Relaxed structures from a DFT study of an O vacancy holding one H in amorphous In-Ga oxide (In:Ga = 1:5)

They can include metastable forms and reference structures, such as a clean host or a free molecule. Learned potentials proposed many of the starting structures, and made any amorphous part.

A periodic cell (Ga60HIn12O107, charge +1), relaxed in r2SCAN:
180
Lattice="12.9771 0 0 0 12.9771 0 0 0 12.9771" pbc="T T T"
O 6.514 3.174 0.026
Ga 7.942 1.957 0.083
Ga 11.546 7.15 0.136
Ga 2.59 8.136 0.105
O 4.235 4.303 0.237
O 11.285 5.255 0.184
O 12.363 10.02 0.163
O 12.009 2.383 0.316
Ga 8.793 9.024 0.259
Ga 12.869 4.053 0.431
In 10.802 11.402 0.415
O 1.625 3.101 0.596
O 2.079 12.854 0.602
Ga 4.983 5.94 0.684
O 8.372 5.613 0.794
O 5.427 11.982 0.789
O 9.472 2.697 0.924
Ga 2.481 4.831 0.946
O 3.264 6.623 0.873
O 10.093 7.888 1.028
Ga 9.829 4.504 1.115
O 4.064 1.507 1.22
O 7.518 8.123 1.331
In 7.564 12.131 1.364
Ga 5.578 2.554 1.497
O 12.741 7.655 1.518
O 2.004 9.331 1.453
O 8.904 10.507 1.63
Ga 10.963 1.661 1.684
O 4.779 9.469 1.669
O 7.026 1.236 1.754
Ga 0.062 9.56 1.882
Ga 2.51 2.292 1.957
O 10.704 12.826 2.007
Ga 8.949 6.883 2.131
O 12.949 4.653 2.236
O 5.605 6.424 2.316
Ga 6.024 8.278 2.334
Ga 1.78 12.442 2.348
O 0.301 11.452 2.42
O 3.066 3.977 2.592
Ga 4.961 12.366 2.626
Ga 3.255 9.708 2.72
O 9.874 5.324 2.821
Ga 0.085 6.418 2.8
O 6.122 3.585 2.899
O 11.299 10.109 2.98
O 3.313 11.546 2.961
O 6.562 11.538 3.094
O 1.775 1.134 3.226
O 1.905 6.326 3.248
O 11.62 2.185 3.304
Ga 9.524 9.73 3.253
Ga 11.713 11.924 3.452
O 5.018 0.827 3.737
Ga 5.817 5.188 3.712
O 9.059 7.971 3.655
In 7.047 1.9 3.9
O 8.956 2.593 3.863
O 0.774 8.818 3.933
O 6.285 8.596 4.093
In 12.404 3.94 4.157
Ga 2.635 4.853 4.211
O 3.575 8.696 4.203
O 12.281 6.075 4.449
O 7.378 5.867 4.482
Ga 2.078 7.65 4.526
Ga 10.351 1.748 4.748
In 9.168 4.662 4.709
O 8.841 10.638 4.701
O 1.399 3.584 4.842
O 4.367 5.217 4.819
Ga 7.219 11.514 4.811
O 10.752 12.912 4.765
Ga 7.67 7.662 4.904
Ga 1.51 1.722 5.016
O 12.796 11.505 5.046
O 7.492 0.314 5.229
Ga 12.925 9.713 5.297
Ga 4.985 9.127 5.44
Ga 4.733 1.059 5.536
O 5.763 2.584 5.538
O 10.874 3.498 5.521
O 2.252 6.382 5.836
O 5.919 10.707 5.783
O 12.957 1.32 5.933
O 2.936 1.215 6.024
Ga 11.665 6.865 6.01
O 11.488 8.716 5.957
O 8.314 3.746 6.34
Ga 11.781 12.488 6.298
O 10.097 5.998 6.449
O 8.105 8.44 6.45
O 5.467 7.707 6.558
O 3.708 10.009 6.619
O 9.837 1.389 6.711
In 9.249 10.093 6.737
In 4.273 6.068 6.786
Ga 8.168 0.625 6.937
Ga 6.675 3.276 6.947
O 0.882 9.694 6.943
O 4.969 0.049 7.038
Ga 9.981 3.179 7.247
O 10.949 11.048 7.221
Ga 4.866 11.245 7.391
O 8.144 11.862 7.449
O 12.758 6.547 7.456
O 5.654 4.633 7.721
Ga 1.517 6.14 7.696
Ga 12.961 1.705 7.759
Ga 2.488 9.339 7.756
Ga 3.203 0.797 7.9
O 2.923 4.854 7.901
O 7.236 1.837 8.024
O 12.314 12.973 8.05
In 12.097 9.554 8.096
O 11.767 3.044 8.165
O 2.662 7.534 8.167
In 6.821 8.365 8.159
Ga 9.798 6.133 8.287
O 1.669 1.844 8.49
O 4.351 2.075 8.59
O 8.125 6.703 8.625
O 5.9 10.323 8.617
O 9.212 4.042 8.716
O 3.237 12.1 8.684
O 10.735 8.007 8.788
O 8.452 9.621 8.9
Ga 3.982 3.819 8.992
Ga 7.474 11.232 9.071
In 6.79 5.388 9.386
O 5.658 7.204 9.501
O 11.103 5.605 9.584
O 0.322 8.687 9.575
O 2.909 9.57 9.568
In 6.018 1.468 9.728
O 0.951 6.18 9.735
Ga 12.217 7.082 9.701
Ga 11.75 12.482 9.747
Ga 11.816 3.941 9.78
Ga 2.061 7.883 10.055
O 11.61 10.638 10.07
O 6.874 12.637 10.144
O 5.551 3.858 10.169
H 8.902 11.526 10.194
Ga 1.544 2.203 10.339
Ga 2.787 11.264 10.264
Ga 8.993 3.441 10.447
In 9.819 9.073 10.418
O 10.343 0.495 10.475
O 12.869 1 10.474
O 2.952 3.645 10.608
O 0.411 3.673 10.691
Ga 8.6 0.012 10.906
O 3.189 6.586 10.941
O 8.013 1.974 11.036
O 10.697 3.147 11.034
O 8.084 4.947 11.007
Ga 1.79 5.099 10.991
Ga 4.811 7.441 11.059
O 1.089 11.259 11.057
O 2.277 0.839 11.311
Ga 12.964 9.658 11.344
O 11.618 7.894 11.424
O 4.925 1.508 11.568
Ga 11.488 1.536 11.65
O 8.415 7.973 11.666
Ga 4.97 3.334 11.828
O 1.398 8.427 11.788
O 3.873 11.635 11.754
O 9.546 10.298 12.122
Ga 0.859 12.792 12.093
Ga 7.837 6.325 12.178
O 5.948 6.473 12.219
O 4.242 8.836 12.177
Ga 3.696 0.452 12.502
O 12.033 12.851 12.546
O 1.112 5.401 12.715
O 8.558 0.125 12.795
Ga 4.642 10.473 12.961

A periodic cell (Ga60HIn12O107, charge +1), relaxed in HSE06:
180
Lattice="12.9771 0 0 0 12.9771 0 0 0 12.9771" pbc="T T T"
Ga 7.96 1.948 0.103
O 6.523 3.149 0.061
Ga 2.594 8.137 0.099
O 4.242 4.322 0.185
O 11.285 5.252 0.211
Ga 11.545 7.143 0.157
O 12.375 10.029 0.168
O 11.998 2.389 0.302
Ga 8.81 9.017 0.274
Ga 12.866 4.05 0.44
In 10.821 11.401 0.416
O 1.619 3.09 0.584
O 2.046 12.909 0.594
Ga 4.97 5.95 0.677
O 8.384 5.623 0.779
O 5.474 11.947 0.795
O 9.478 2.696 0.943
Ga 2.494 4.805 0.894
O 3.25 6.614 0.864
O 10.099 7.884 1.047
Ga 9.822 4.505 1.125
O 4.069 1.504 1.2
O 7.529 8.126 1.348
In 7.575 12.114 1.368
Ga 5.593 2.51 1.524
O 12.74 7.651 1.535
O 2.008 9.313 1.461
O 8.907 10.506 1.641
Ga 10.981 1.654 1.678
O 4.782 9.453 1.666
O 7.038 1.216 1.777
Ga 2.507 2.277 1.932
Ga 0.07 9.555 1.882
O 10.737 12.82 2.003
Ga 8.946 6.885 2.135
O 12.962 4.648 2.24
O 5.605 6.419 2.306
Ga 6.029 8.273 2.34
Ga 1.784 12.443 2.328
O 0.32 11.437 2.436
O 3.076 3.965 2.546
Ga 4.98 12.351 2.621
Ga 3.264 9.704 2.714
O 9.841 5.32 2.827
Ga 0.104 6.41 2.804
O 6.121 3.563 2.911
O 3.323 11.546 2.912
O 11.3 10.111 2.975
O 6.575 11.534 3.099
O 1.788 1.131 3.215
O 11.611 2.199 3.298
O 1.915 6.321 3.268
Ga 9.53 9.732 3.261
Ga 11.725 11.913 3.454
O 5.027 0.811 3.734
Ga 5.834 5.182 3.694
O 9.056 7.978 3.658
In 7.056 1.885 3.914
O 8.948 2.588 3.886
O 0.792 8.808 3.956
O 6.278 8.573 4.102
In 12.412 3.934 4.156
Ga 2.654 4.829 4.159
O 3.58 8.718 4.208
O 12.282 6.055 4.437
O 7.381 5.867 4.481
Ga 2.103 7.65 4.53
Ga 10.356 1.751 4.749
In 9.167 4.655 4.712
O 8.842 10.634 4.713
O 1.415 3.58 4.807
O 4.373 5.191 4.789
Ga 7.219 11.504 4.811
O 10.77 12.918 4.761
Ga 7.678 7.663 4.907
Ga 1.522 1.721 5.003
O 12.788 11.487 5.049
O 7.482 0.299 5.241
Ga 12.95 9.703 5.319
Ga 4.737 1.054 5.531
O 5.779 2.566 5.54
O 10.876 3.501 5.511
Ga 4.986 9.117 5.455
O 5.924 10.697 5.786
O 12.975 1.323 5.916
O 2.299 6.421 5.857
O 2.944 1.218 6.013
Ga 11.688 6.841 6.006
O 11.534 8.688 5.974
O 8.317 3.763 6.344
Ga 11.771 12.457 6.293
O 10.106 6.004 6.449
O 8.091 8.458 6.451
O 5.453 7.7 6.578
O 3.716 10.009 6.638
O 9.816 1.401 6.695
In 4.296 6.035 6.744
In 9.223 10.11 6.756
Ga 8.162 0.626 6.942
Ga 6.683 3.278 6.942
O 4.955 0.041 7.031
O 0.883 9.732 6.974
Ga 9.975 3.182 7.242
O 10.95 11.011 7.209
O 12.776 6.503 7.436
Ga 4.88 11.241 7.389
O 8.161 11.873 7.482
Ga 12.943 1.701 7.732
O 5.672 4.635 7.71
Ga 1.538 6.168 7.689
Ga 2.487 9.364 7.778
Ga 3.192 0.797 7.889
O 2.949 4.888 7.902
O 12.264 0.008 8.03
O 7.222 1.838 8.02
O 11.755 3.038 8.15
In 12.091 9.528 8.096
O 2.631 7.57 8.203
In 6.825 8.363 8.164
Ga 9.806 6.161 8.28
O 1.646 1.825 8.471
O 4.335 2.084 8.576
O 8.121 6.694 8.601
O 5.915 10.325 8.615
O 9.214 4.027 8.72
O 3.24 12.12 8.703
O 10.735 8.006 8.815
O 8.457 9.621 8.909
Ga 3.965 3.823 8.999
Ga 7.477 11.231 9.09
In 6.783 5.399 9.372
O 5.688 7.219 9.527
O 11.097 5.609 9.573
O 0.297 8.696 9.598
O 2.892 9.596 9.588
In 5.985 1.461 9.699
O 0.934 6.2 9.746
Ga 11.724 12.484 9.733
Ga 11.788 3.939 9.757
Ga 12.204 7.084 9.753
Ga 2.046 7.897 10.063
O 11.606 10.648 10.066
O 6.873 12.664 10.124
O 5.535 3.874 10.162
Ga 1.524 2.216 10.309
Ga 2.783 11.286 10.278
H 8.851 11.495 10.272
Ga 8.976 3.447 10.447
In 9.82 9.09 10.43
O 10.319 0.484 10.471
O 12.848 0.984 10.464
O 2.902 3.654 10.562
O 0.381 3.668 10.66
Ga 8.577 0.033 10.919
O 3.181 6.606 10.947
O 10.681 3.143 11.02
O 8.056 4.955 10.997
Ga 1.762 5.097 10.969
O 8.01 1.986 11.062
Ga 4.804 7.447 11.061
O 1.088 11.274 11.071
O 2.253 0.859 11.292
Ga 12.973 9.676 11.347
O 11.607 7.882 11.449
O 4.913 1.525 11.543
Ga 11.474 1.539 11.633
O 8.431 7.979 11.678
Ga 5.045 3.334 11.839
O 1.393 8.44 11.796
O 3.858 11.659 11.783
O 9.574 10.287 12.147
Ga 0.837 12.816 12.077
Ga 7.833 6.336 12.171
O 5.947 6.503 12.233
O 4.24 8.851 12.177
Ga 3.665 0.487 12.476
O 12.016 12.865 12.542
O 1.108 5.378 12.699
O 8.543 0.124 12.806
Ga 4.648 10.479 12.962
